Relaxed point defects in HfSe2 (P-3m1)

Each is one defect in a periodic cell, named by the atoms that it adds and removes. Nearby atoms may have rearranged, and its site needn't be the most stable one. Unless it was free, the lattice is the bulk crystal's, which may come from another functional.

One interstitial C atom (CHf18Se36, charge +2), loosely relaxed in r2SCAN+rVV10:
55
Lattice="11.2552 0 0 5.6276 9.7473 0 0 0 12.4141" pbc="T T T"
Hf 7.529 6.489 0.034
Hf 9.398 9.733 0.007
C 11.214 2.121 0.967
Se 3.788 2.166 1.535
Se 7.565 2.164 1.543
Se 9.407 5.362 1.538
Se 13.127 5.421 1.535
Se 7.478 8.697 1.538
Se 11.262 8.653 1.543
Se 15.034 8.7 1.547
Se 5.637 5.411 1.558
Se 12.01 2.628 2.432
Se 5.586 1.074 4.645
Se 13.09 7.561 4.637
Se 1.811 1.047 4.69
Se 9.365 1.086 4.659
Se 3.683 4.296 4.662
Se 7.468 4.306 4.666
Se 11.187 4.316 4.704
Se 5.589 7.573 4.66
Se 9.352 7.571 4.655
Hf 5.581 3.25 6.208
Hf 7.461 6.476 6.203
Hf 11.228 6.533 6.223
Hf 14.972 6.477 6.19
Hf 9.394 9.719 6.212
Hf 13.109 9.739 6.168
Hf 9.298 3.22 6.284
Hf 13.097 3.241 6.296
Hf 16.81 9.7 6.276
Se 3.718 2.13 7.776
Se 7.439 2.133 7.773
Se 11.211 2.142 7.8
Se 5.584 5.409 7.766
Se 9.349 5.411 7.76
Se 13.087 5.413 7.773
Se 14.941 8.636 7.771
Se 7.481 8.657 7.761
Se 11.227 8.658 7.767
Se 1.881 1.092 10.844
Se 9.359 1.059 10.797
Se 7.53 4.341 10.838
Se 11.272 4.324 10.821
Se 3.809 4.36 10.82
Se 5.643 7.579 10.843
Se 5.629 1.084 10.854
Se 9.375 7.576 10.857
Se 13.149 7.57 10.86
Hf 1.946 3.288 12.27
Hf 11.228 0.016 12.363
Hf 9.396 3.203 12.354
Hf 5.682 3.253 12.391
Hf 3.806 6.527 12.405
Hf 11.252 6.509 12.383
Hf 13.124 9.743 12.39

One interstitial C atom (CHf18Se36, charge +4), loosely relaxed in r2SCAN+rVV10:
55
Lattice="11.2552 0 0 5.6276 9.7473 0 0 0 12.4141" pbc="T T T"
Hf 7.534 0.021 0.032
Hf 5.744 3.221 0.053
Hf 9.395 3.23 0.051
Hf 2.091 3.262 0.054
Hf 3.879 6.394 0.098
Hf 7.61 6.476 0.057
Hf 11.343 6.467 0.086
Hf 9.473 9.705 0.051
Se 3.848 2.128 1.608
Se 7.54 2.148 1.625
Se 5.733 5.378 1.617
Se 9.463 5.369 1.618
Se 13.241 5.371 1.638
Se 7.59 8.638 1.571
Se 11.352 8.637 1.62
Se 15.145 8.884 1.831
Se 11.15 1.925 1.854
C 10.385 0.492 3.134
Se 9.02 1.245 4.344
Se 2.041 1.189 4.495
Se 5.586 7.404 4.492
Se 5.582 1.103 4.645
Se 3.743 4.339 4.621
Se 7.444 4.377 4.641
Se 11.24 4.362 4.598
Se 9.344 7.593 4.641
Se 13.072 7.553 4.616
Hf 11.172 0.041 5.524
Hf 5.583 3.26 6.214
Hf 13.106 3.26 6.191
Hf 9.367 3.397 6.184
Hf 11.209 6.507 6.181
Hf 14.96 6.488 6.195
Hf 7.43 6.556 6.199
Hf 12.982 9.65 6.218
Hf 9.281 9.744 6.213
Se 11.172 2.016 7.49
Se 15.116 8.785 7.491
Se 7.541 2.115 7.648
Se 7.301 8.769 7.59
Se 3.695 2.165 7.78
Se 5.577 5.429 7.775
Se 9.339 5.431 7.766
Se 13.091 5.417 7.759
Se 11.194 8.647 7.781
Se 1.963 1.11 10.929
Se 5.711 1.087 10.892
Se 9.459 1.056 10.918
Se 3.836 4.337 10.911
Se 7.581 4.296 10.889
Se 5.671 7.527 10.925
Se 9.491 7.543 10.91
Se 11.362 4.22 11.019
Se 13.297 7.568 11.015
Hf 5.755 9.701 12.35

One interstitial C atom (CHf18Se36), relaxed in r2SCAN+rVV10:
55
Lattice="11.2552 0 0 5.6276 9.7473 0 0 0 12.4141" pbc="T T T"
Hf 9.331 3.225 0.021
Hf 7.452 6.458 0.008
Hf 11.235 6.495 0.035
Hf 15.033 6.567 0.015
Hf 9.406 9.536 0.001
Hf 13.181 9.738 0.009
Hf 0.271 0.165 0.177
C 2.228 1.314 0.261
Se 3.635 2.093 1.446
Se 7.378 2.176 1.532
Se 5.575 5.299 1.527
Se 9.36 5.405 1.556
Se 13.124 5.457 1.601
Se 11.29 8.632 1.598
Se 15.059 8.695 1.575
Se 11.062 2.295 1.685
Se 7.522 8.431 1.672
Se 1.875 1.082 4.666
Se 5.631 1.094 4.659
Se 9.37 1.087 4.666
Se 3.757 4.329 4.652
Se 7.507 4.331 4.661
Se 11.252 4.336 4.679
Se 5.627 7.576 4.678
Se 9.38 7.577 4.673
Se 13.137 7.583 4.663
Hf 3.759 0.002 6.213
Hf 11.243 0.002 6.215
Hf 9.374 3.246 6.224
Hf 1.884 3.254 6.214
Hf 5.636 3.261 6.219
Hf 7.504 6.489 6.222
Hf 11.263 6.505 6.222
Hf 14.999 6.494 6.221
Hf 13.128 9.742 6.218
Se 3.762 2.168 7.759
Se 7.496 2.157 7.775
Se 11.26 2.171 7.774
Se 5.622 5.418 7.779
Se 9.384 5.414 7.77
Se 13.129 5.41 7.779
Se 7.501 8.667 7.767
Se 11.254 8.667 7.776
Se 15.005 8.658 7.772
Se 2.012 1.119 10.681
Se 7.451 4.292 10.799
Se 11.147 4.369 10.825
Se 9.361 7.462 10.831
Se 5.616 0.984 10.86
Se 9.477 1.069 10.944
Se 3.66 4.366 10.861
Se 13.137 7.584 10.879
Se 5.66 7.664 10.934
Hf 5.629 3.246 12.26
Hf 12.969 3.417 12.404

One interstitial C atom (CHf18Se36, charge +1, atomic moments summing to 0.7 μB), loosely relaxed in r2SCAN+rVV10:
55
Lattice="11.2552 0 0 5.6276 9.7473 0 0 0 12.4141" pbc="T T T"
Hf 7.541 6.474 0.021
Hf 9.413 9.73 0.003
Hf 1.856 3.196 0.056
C 11.199 2.069 0.86
Se 7.58 2.153 1.532
Se 9.414 5.338 1.524
Se 5.647 5.396 1.548
Se 11.28 8.649 1.547
Se 7.469 8.686 1.509
Se 15.068 8.691 1.515
Se 3.823 2.133 1.567
Se 13.141 5.442 1.564
Se 11.801 2.518 2.461
Se 5.586 1.092 4.642
Se 3.692 4.323 4.648
Se 13.081 7.578 4.646
Se 1.832 1.077 4.678
Se 9.358 1.108 4.668
Se 7.472 4.331 4.659
Se 11.199 4.381 4.721
Se 5.594 7.593 4.662
Se 9.354 7.591 4.662
Hf 7.472 0.007 6.168
Hf 5.585 3.265 6.199
Hf 7.468 6.498 6.202
Hf 14.967 6.497 6.187
Hf 9.391 9.736 6.22
Hf 9.315 3.258 6.272
Hf 13.1 3.273 6.273
Hf 11.219 6.546 6.252
Hf 16.821 9.73 6.261
Se 3.72 2.16 7.767
Se 7.447 2.153 7.759
Se 11.219 2.169 7.786
Se 5.587 5.425 7.752
Se 9.34 5.433 7.785
Se 13.098 5.433 7.783
Se 7.479 8.677 7.758
Se 11.231 8.693 7.791
Se 14.947 8.66 7.759
Se 9.34 1.039 10.748
Se 1.933 1.103 10.84
Se 5.64 1.067 10.849
Se 7.531 4.311 10.84
Se 11.316 4.319 10.85
Se 5.647 7.553 10.836
Se 3.76 4.302 10.877
Se 9.388 7.566 10.861
Se 13.152 7.563 10.857
Hf 11.243 0.016 12.3
Hf 9.412 3.168 12.325
Hf 5.645 3.236 12.392
Hf 3.783 6.469 12.396
Hf 11.274 6.486 12.395
Hf 13.146 9.731 12.402

One interstitial C atom (CHf18Se36, charge +3, atomic moments summing to 0.7 μB), relaxed in r2SCAN+rVV10:
55
Lattice="11.2552 0 0 5.6276 9.7473 0 0 0 12.4141" pbc="T T T"
Hf 7.527 0.029 0.039
Hf 5.744 3.226 0.045
Hf 2.092 3.273 0.039
Hf 7.603 6.487 0.048
Hf 9.46 9.714 0.04
Hf 9.392 3.233 0.06
Hf 3.875 6.412 0.097
Hf 11.328 6.473 0.083
Se 3.835 2.137 1.598
Se 7.521 2.162 1.625
Se 5.731 5.387 1.608
Se 9.45 5.385 1.614
Se 13.236 5.378 1.625
Se 7.578 8.647 1.558
Se 11.334 8.647 1.61
Se 11.143 1.929 1.838
Se 15.144 8.884 1.813
C 10.426 0.473 3.153
Se 9.047 1.225 4.374
Se 2.044 1.186 4.496
Se 5.581 7.385 4.501
Se 3.744 4.332 4.641
Se 7.452 4.36 4.648
Se 11.246 4.36 4.608
Se 13.078 7.546 4.619
Se 9.352 7.581 4.641
Se 5.586 1.091 4.661
Hf 11.185 0.028 5.509
Hf 5.597 3.249 6.219
Hf 13.107 3.256 6.202
Hf 9.376 3.387 6.199
Hf 7.444 6.541 6.196
Hf 11.218 6.502 6.182
Hf 14.961 6.49 6.212
Hf 12.991 9.639 6.232
Hf 9.292 9.734 6.21
Se 11.182 2.004 7.495
Se 15.115 8.776 7.513
Se 7.306 8.758 7.576
Se 7.55 2.111 7.663
Se 3.701 2.157 7.777
Se 5.588 5.428 7.774
Se 9.349 5.43 7.775
Se 13.095 5.413 7.769
Se 11.197 8.642 7.792
Se 1.954 1.118 10.911
Se 5.709 1.091 10.888
Se 9.445 1.067 10.909
Se 7.577 4.299 10.888
Se 3.825 4.354 10.902
Se 5.661 7.534 10.915
Se 9.486 7.548 10.898
Se 11.345 4.228 11.016
Se 13.284 7.585 11.016
Hf 5.741 9.718 12.334
